Relaxed point defects in RbTiTaO5 (Pnma)

Each is one defect in a periodic cell, named by the atoms that it adds and removes. Nearby atoms may have rearranged, and its site needn't be the most stable one. Unless it was free, the lattice is the bulk crystal's, which may come from another functional.

Al in place of one Ti atom (AlO80Rb16Ta16Ti15, charge -1), loosely relaxed in r2SCAN:
128
Lattice="6.5287 -7.6414 0 6.5287 7.6414 0 0 0 18.8898" pbc="T T T"
O 7.49 -4.781 0.191
O 0.962 -0.95 0.192
O 7.488 -0.962 0.188
O 7.487 2.872 0.188
Ta 7.871 -2.868 0.56
Ta 1.386 0.956 0.567
Ta 7.824 0.955 0.599
Ta 7.871 4.777 0.56
O 3 -2.87 1.281
O 9.529 -2.862 1.281
O 3.055 0.955 1.254
O 9.483 0.954 1.351
O 4.911 -4.774 1.467
O 11.441 -0.957 1.467
O 4.911 -0.927 1.459
O 4.909 2.836 1.461
Ti 4.905 -2.819 2.066
Al 4.852 0.958 2.122
O 6.75 0.954 2.119
Ti 11.429 0.955 2.072
Ti 4.905 4.731 2.066
O 6.871 -6.685 2.15
O 6.86 -2.865 2.161
O 6.86 4.773 2.161
Rb 8.709 -4.832 3.741
O 4.441 -2.857 3.704
Rb 8.625 -0.97 3.729
Rb 2.18 -0.898 3.742
O 10.987 0.955 3.718
Rb 8.626 2.879 3.731
O 4.442 4.769 3.704
O 4.351 0.955 3.751
Rb 5.385 -4.753 5.647
Rb 11.919 -0.976 5.648
Rb 5.35 -0.881 5.59
Rb 5.345 2.79 5.59
O 7.705 -2.871 5.726
O 1.148 0.958 5.742
O 7.741 0.952 5.719
O 7.703 4.777 5.727
O 3.589 -2.868 7.28
O 10.118 -2.859 7.28
O 3.585 0.953 7.289
O 10.127 0.953 7.284
Ti 8.161 -2.863 7.36
Ti 1.631 0.956 7.368
Ti 8.171 0.955 7.359
Ti 8.16 4.772 7.36
O 8.179 -4.774 7.981
O 1.648 -0.957 7.981
O 8.179 -0.954 7.98
O 8.182 2.864 7.98
O 6.265 0.956 8.146
O 6.27 -6.685 8.176
O 6.266 -2.873 8.16
O 6.265 4.779 8.159
Ta 4.605 -2.864 8.873
Ta 4.61 0.955 8.873
Ta 11.137 0.955 8.883
Ta 4.605 4.774 8.873
O 4.217 -0.955 9.249
O 4.216 2.865 9.248
O 4.217 -4.775 9.251
O 10.746 -0.956 9.252
O 8.847 -2.865 9.662
O 2.313 0.955 9.664
O 8.848 0.955 9.661
O 8.847 4.776 9.662
Ta 8.455 -4.775 10.023
Ta 1.923 -0.956 10.022
Ta 8.455 -0.956 10.021
Ta 8.458 2.867 10.022
O 6.798 -0.956 10.748
O 6.801 2.867 10.747
O 6.801 -4.773 10.753
O 6.798 6.684 10.754
O 4.883 -2.864 10.925
O 4.886 0.956 10.923
O 11.413 0.956 10.932
O 4.884 4.775 10.926
Ti 4.895 -4.772 11.539
Ti 4.891 -0.955 11.537
Ti 11.42 -0.958 11.539
Ti 4.895 2.866 11.537
O 2.939 -0.954 11.623
O 9.467 -0.954 11.625
O 2.943 2.865 11.625
O 9.47 2.865 11.626
O 5.362 -4.769 13.175
Rb 7.685 -2.858 13.227
O 5.348 -0.953 13.175
O 11.876 -0.958 13.177
Rb 1.153 0.955 13.221
Rb 7.68 0.955 13.222
O 5.363 2.867 13.172
Rb 7.685 4.774 13.228
O 8.612 -4.775 15.159
Rb 4.413 -2.866 15.163
O 2.099 -0.952 15.16
O 8.625 -0.941 15.168
Rb 4.429 0.959 15.167
Rb 10.944 0.959 15.159
O 8.612 2.854 15.167
Rb 4.412 4.773 15.163
O 6.202 -4.774 16.715
O 6.205 -0.971 16.717
O 6.201 2.882 16.718
O 6.206 6.685 16.713
Ti 8.152 -4.774 16.802
Ti 1.628 -0.956 16.801
Ti 8.146 -0.944 16.808
Ti 8.141 2.855 16.809
O 8.15 -2.867 17.402
O 1.623 0.955 17.402
O 8.14 0.955 17.415
O 8.15 4.779 17.402
O 3.531 -0.959 17.581
O 10.067 -0.958 17.587
O 3.528 2.869 17.58
O 10.063 2.87 17.587
Ta 5.186 -4.775 18.326
Ta 11.719 -0.955 18.324
Ta 5.18 -0.944 18.334
Ta 5.176 2.854 18.336
O 5.587 0.955 18.626
O 5.582 -2.863 18.683
O 12.093 0.956 18.675
O 5.582 4.774 18.683

Al in place of one Ti atom (AlO80Rb16Ta16Ti15, charge +1), loosely relaxed in r2SCAN:
128
Lattice="6.5287 -7.6414 0 6.5287 7.6414 0 0 0 18.8898" pbc="T T T"
O 7.411 -0.946 0.226
O 7.41 2.858 0.225
O 7.466 -4.777 0.262
O 0.938 -0.952 0.263
Ta 7.827 -2.856 0.587
Ta 1.301 0.956 0.643
Ta 7.831 0.955 0.559
Ta 7.827 4.769 0.587
O 2.949 -2.882 1.318
O 9.478 -2.846 1.318
O 9.484 0.954 1.277
O 4.818 -0.919 1.405
O 4.817 2.83 1.406
O 4.872 -4.759 1.497
O 11.404 -0.973 1.497
O 2.925 0.954 1.53
Al 4.716 0.955 1.644
Ti 4.846 -2.808 2.085
Ti 11.371 0.954 2.101
Ti 4.847 4.718 2.086
O 6.792 -6.686 2.213
O 6.798 -2.83 2.174
O 6.799 4.741 2.174
O 6.968 0.955 2.351
O 5.726 0.953 3.146
O 4.393 -2.77 3.72
O 10.908 0.95 3.732
O 4.397 4.675 3.722
Rb 8.501 -4.707 3.776
Rb 1.975 -1.026 3.776
Rb 8.657 -0.973 3.812
Rb 8.656 2.875 3.812
Rb 5.348 -4.774 5.706
O 7.683 -2.858 5.728
Rb 5.435 -0.952 5.691
Rb 11.878 -0.961 5.707
O 7.735 0.95 5.727
O 1.217 0.952 5.695
Rb 5.44 2.859 5.693
O 7.684 4.763 5.728
O 3.613 0.953 7.244
O 3.601 -2.865 7.261
O 10.129 -2.863 7.261
Ti 1.658 0.954 7.345
O 10.139 0.953 7.274
Ti 8.176 -2.868 7.362
Ti 8.188 0.954 7.367
Ti 8.177 4.776 7.362
O 8.189 -4.778 7.955
O 1.659 -0.955 7.955
O 8.186 -0.958 7.966
O 8.188 2.866 7.967
O 6.276 -6.686 8.123
O 6.268 -2.866 8.141
O 6.274 0.955 8.137
O 6.269 4.772 8.141
Ta 4.613 -2.865 8.87
Ta 4.617 0.955 8.862
Ta 11.157 0.955 8.875
Ta 4.613 4.775 8.87
O 4.229 -4.777 9.235
O 4.226 -0.954 9.228
O 10.758 -0.955 9.236
O 4.225 2.864 9.227
O 8.856 -2.867 9.638
O 2.333 0.955 9.626
O 8.856 0.955 9.646
O 8.856 4.778 9.639
Ta 8.468 -4.778 10.005
Ta 1.936 -0.953 10.004
Ta 8.465 -0.954 10.011
Ta 8.469 2.865 10.013
O 6.812 -4.776 10.732
O 6.811 -0.958 10.743
O 6.813 2.869 10.741
O 6.81 6.688 10.733
O 4.894 -2.863 10.912
O 4.9 0.956 10.906
O 11.429 0.956 10.917
O 4.894 4.774 10.912
Ti 4.907 -4.773 11.523
Ti 4.903 -0.952 11.52
Ti 11.431 -0.957 11.522
Ti 4.907 2.864 11.52
O 9.48 -0.957 11.613
O 2.949 -0.948 11.606
O 2.952 2.858 11.607
O 9.484 2.868 11.615
O 5.377 -4.767 13.16
Rb 7.691 -2.864 13.179
O 5.356 -0.955 13.161
O 11.891 -0.96 13.161
Rb 1.152 0.954 13.17
Rb 7.686 0.955 13.193
O 5.37 2.869 13.159
Rb 7.691 4.781 13.179
Rb 4.412 -2.871 15.085
Rb 4.379 0.961 15.07
Rb 10.967 0.961 15.094
Rb 4.415 4.78 15.086
O 8.562 -4.788 15.186
O 8.635 -0.956 15.189
O 2.044 -0.936 15.189
O 8.619 2.872 15.186
O 6.202 -0.87 16.707
O 6.198 2.784 16.709
O 6.175 -4.8 16.759
Ti 8.124 -4.786 16.823
Ti 8.158 -0.968 16.815
Ti 1.599 -0.942 16.824
Ti 8.153 2.881 16.815
O 6.179 6.714 16.758
O 8.103 -2.859 17.431
O 8.103 4.772 17.431
O 1.615 0.957 17.501
O 8.142 0.956 17.493
O 3.515 -0.967 17.564
O 10.029 -0.942 17.624
O 3.512 2.881 17.563
O 10.025 2.856 17.624
Ta 5.15 -4.79 18.35
Ta 5.172 -0.999 18.281
Ta 11.683 -0.94 18.349
Ta 5.167 2.911 18.282
O 5.55 -2.872 18.665
O 12.108 0.956 18.739
O 5.55 4.784 18.666
O 5.5 0.956 18.819

Al in place of one Ti atom (AlO80Rb16Ta16Ti15, atomic moments summing to 0.8 μB), loosely relaxed in r2SCAN:
128
Lattice="6.5287 -7.6414 0 6.5287 7.6414 0 0 0 18.8898" pbc="T T T"
O 7.504 -4.78 0.222
O 7.473 -0.954 0.208
O 0.977 -0.95 0.222
O 7.472 2.865 0.207
Ta 7.873 -2.861 0.572
Ta 1.387 0.956 0.6
Ta 7.839 0.956 0.62
Ta 7.873 4.772 0.57
O 2.999 -2.881 1.299
O 9.528 -2.849 1.3
O 4.905 -0.944 1.449
O 3.043 0.956 1.365
O 9.49 0.954 1.367
O 4.915 -4.774 1.486
O 11.447 -0.956 1.485
O 4.904 2.854 1.451
Al 4.904 0.954 1.843
Ti 4.902 -2.826 2.081
Ti 11.431 0.955 2.094
Ti 4.904 4.737 2.08
O 6.871 -6.684 2.175
O 6.857 -2.86 2.172
O 6.752 0.954 2.158
O 6.858 4.769 2.171
O 4.418 0.948 3.599
Rb 8.636 -4.752 3.748
O 4.439 -2.826 3.72
Rb 2.098 -0.981 3.749
O 10.984 0.955 3.735
O 4.446 4.737 3.72
Rb 8.647 -0.956 3.752
Rb 8.644 2.864 3.751
Rb 5.376 -4.772 5.671
O 7.695 -2.864 5.718
Rb 5.38 -0.963 5.68
Rb 11.907 -0.96 5.672
O 1.197 0.953 5.709
O 7.695 0.955 5.717
Rb 5.373 2.869 5.68
O 7.693 4.769 5.719
O 3.589 -2.863 7.267
O 10.118 -2.865 7.267
O 3.597 0.953 7.266
O 10.117 0.954 7.267
Ti 8.164 -2.865 7.354
Ti 1.641 0.955 7.352
Ti 8.165 0.955 7.354
Ti 8.163 4.773 7.354
O 8.177 -4.777 7.964
O 1.646 -0.956 7.964
O 8.173 -0.955 7.966
O 8.175 2.865 7.966
O 6.26 -6.685 8.133
O 6.259 -2.869 8.143
O 6.263 0.956 8.147
O 6.259 4.774 8.143
Ta 4.603 -2.866 8.871
Ta 4.606 0.955 8.874
Ta 11.134 0.955 8.868
Ta 4.602 4.776 8.871
O 4.214 -4.777 9.234
O 4.214 -0.955 9.236
O 10.743 -0.955 9.234
O 4.214 2.865 9.235
O 8.844 -2.865 9.644
O 2.316 0.955 9.642
O 8.843 0.955 9.645
O 8.844 4.775 9.644
Ta 8.456 -4.776 10.012
Ta 1.924 -0.956 10.011
Ta 8.452 -0.954 10.013
Ta 8.456 2.865 10.014
O 6.8 -4.774 10.737
O 6.797 -0.957 10.741
O 6.799 2.868 10.74
O 6.797 6.685 10.738
O 4.882 -2.866 10.915
O 4.884 0.956 10.917
O 11.414 0.956 10.913
O 4.882 4.776 10.915
Ti 4.897 -4.775 11.528
Ti 4.891 -0.956 11.529
Ti 11.421 -0.955 11.527
Ti 4.896 2.867 11.53
O 2.938 -0.954 11.611
O 9.467 -0.954 11.612
O 2.941 2.864 11.613
O 9.471 2.864 11.614
O 5.365 -4.772 13.163
Rb 7.69 -2.857 13.215
O 5.347 -0.957 13.168
O 11.879 -0.955 13.165
Rb 1.155 0.954 13.203
Rb 7.685 0.954 13.214
O 5.362 2.872 13.166
Rb 7.692 4.774 13.215
Rb 4.418 -2.874 15.137
Rb 4.413 0.961 15.132
Rb 10.963 0.958 15.136
Rb 4.418 4.782 15.137
O 8.603 -4.778 15.17
O 2.09 -0.948 15.173
O 8.639 -0.936 15.187
O 8.626 2.848 15.184
O 6.204 -4.787 16.736
O 6.208 -0.919 16.721
O 6.204 2.832 16.723
O 6.209 6.7 16.734
Ti 8.153 -4.774 16.812
Ti 1.63 -0.954 16.812
Ti 8.163 -0.94 16.823
Ti 8.159 2.852 16.822
O 8.138 -2.859 17.415
O 1.642 0.956 17.444
O 8.139 4.771 17.414
O 8.136 0.956 17.456
O 3.534 -0.98 17.58
O 10.065 -0.943 17.612
O 3.53 2.893 17.58
O 10.061 2.855 17.612
Ta 5.187 -4.785 18.339
Ta 5.185 -0.975 18.316
Ta 11.72 -0.945 18.337
Ta 5.181 2.887 18.317
O 5.585 -2.873 18.682
O 12.12 0.956 18.708
O 5.586 4.784 18.681
O 5.5 0.956 18.752

Al in place of one Ti atom (AlO80Rb16Ta16Ti15, charge +2, atomic moments summing to 0.8 μB), loosely relaxed in r2SCAN:
128
Lattice="6.5287 -7.6414 0 6.5287 7.6414 0 0 0 18.8898" pbc="T T T"
O 7.45 -4.774 0.285
O 0.921 -0.954 0.282
O 7.411 -0.926 0.259
O 7.412 2.839 0.258
Ta 7.896 0.956 0.37
Ta 7.832 -2.866 0.608
Ta 7.833 4.779 0.606
Ta 1.266 0.956 0.654
O 9.461 0.953 1.248
O 2.959 -2.853 1.316
O 9.487 -2.872 1.319
O 4.823 -0.879 1.41
O 4.823 2.79 1.407
O 4.862 -4.752 1.503
O 11.393 -0.981 1.501
O 2.894 0.956 1.537
Al 4.649 0.956 1.538
Ti 4.846 -2.807 2.095
Ti 11.356 0.952 2.108
Ti 4.847 4.716 2.095
O 6.772 -6.689 2.227
O 6.797 -2.799 2.182
O 6.799 4.712 2.181
O 7.048 0.954 2.51
O 5.81 0.954 3.027
O 4.398 -2.758 3.725
O 10.89 0.946 3.731
O 4.402 4.654 3.724
Rb 8.492 -4.712 3.81
Rb 1.968 -1.027 3.81
Rb 8.729 -1.017 3.91
Rb 8.727 2.918 3.904
Rb 5.374 -4.784 5.744
O 7.67 -2.876 5.733
Rb 11.907 -0.955 5.744
O 1.215 0.948 5.692
O 7.693 0.954 5.719
O 7.673 4.774 5.733
Rb 5.432 -0.992 5.782
Rb 5.434 2.897 5.783
O 3.61 0.952 7.244
O 3.595 -2.865 7.26
O 10.123 -2.863 7.259
Ti 1.655 0.953 7.346
O 10.123 0.953 7.261
Ti 8.172 -2.873 7.367
Ti 8.174 0.955 7.358
Ti 8.173 4.779 7.367
O 8.183 -4.782 7.953
O 1.652 -0.952 7.954
O 8.175 -0.958 7.955
O 8.178 2.867 7.956
O 6.265 -6.685 8.116
O 6.262 -2.87 8.148
O 6.265 0.956 8.141
O 6.262 4.775 8.147
Ta 4.605 -2.868 8.874
Ta 4.61 0.955 8.869
Ta 11.145 0.955 8.863
Ta 4.605 4.778 8.873
O 4.217 -4.779 9.231
O 4.22 -0.955 9.228
O 10.747 -0.953 9.231
O 4.218 2.865 9.227
O 8.846 -2.867 9.632
O 2.325 0.955 9.622
O 8.845 0.955 9.631
O 8.847 4.777 9.633
Ta 8.46 -4.779 10.001
Ta 1.928 -0.953 10.001
Ta 8.454 -0.953 10.001
Ta 8.458 2.864 10.003
O 6.804 -4.778 10.727
O 6.8 -0.957 10.73
O 6.802 2.868 10.729
O 6.802 6.689 10.73
O 4.884 -2.866 10.914
O 4.891 0.956 10.908
O 11.418 0.956 10.906
O 4.884 4.777 10.913
Ti 4.896 -4.778 11.515
Ti 4.897 -0.953 11.514
Ti 11.42 -0.951 11.514
Ti 4.901 2.866 11.514
O 9.468 -0.951 11.604
O 2.942 -0.947 11.604
O 2.945 2.857 11.605
O 9.471 2.861 11.607
Rb 7.682 -2.885 13.121
Rb 1.139 0.956 13.141
Rb 7.681 4.806 13.124
O 5.369 -4.777 13.153
O 5.365 -0.95 13.153
O 11.882 -0.947 13.155
Rb 7.678 0.957 13.158
O 5.376 2.869 13.152
Rb 4.444 -2.852 15.029
Rb 4.378 0.962 15.017
Rb 4.434 4.767 15.028
O 8.63 -1.038 15.143
Rb 10.952 0.962 15.052
O 8.637 2.963 15.144
O 8.563 -4.79 15.195
O 2.045 -0.927 15.196
O 6.225 -0.873 16.712
O 6.226 2.788 16.71
O 6.172 -4.795 16.772
Ti 8.127 -4.796 16.824
Ti 8.178 -1.033 16.762
Ti 1.601 -0.93 16.824
Ti 8.179 2.949 16.762
O 6.174 6.711 16.769
O 8.099 -2.87 17.449
O 8.216 0.956 17.382
O 8.101 4.785 17.447
O 1.601 0.957 17.518
O 3.523 -0.952 17.573
O 10.014 -0.955 17.624
O 3.521 2.867 17.57
O 10.013 2.868 17.626
Ta 5.183 -1.012 18.271
Ta 11.673 -0.941 18.349
Ta 5.182 2.924 18.268
Ta 5.142 -4.788 18.352
O 5.551 -2.87 18.681
O 12.091 0.956 18.744
O 5.552 4.781 18.678
O 5.555 0.956 18.807
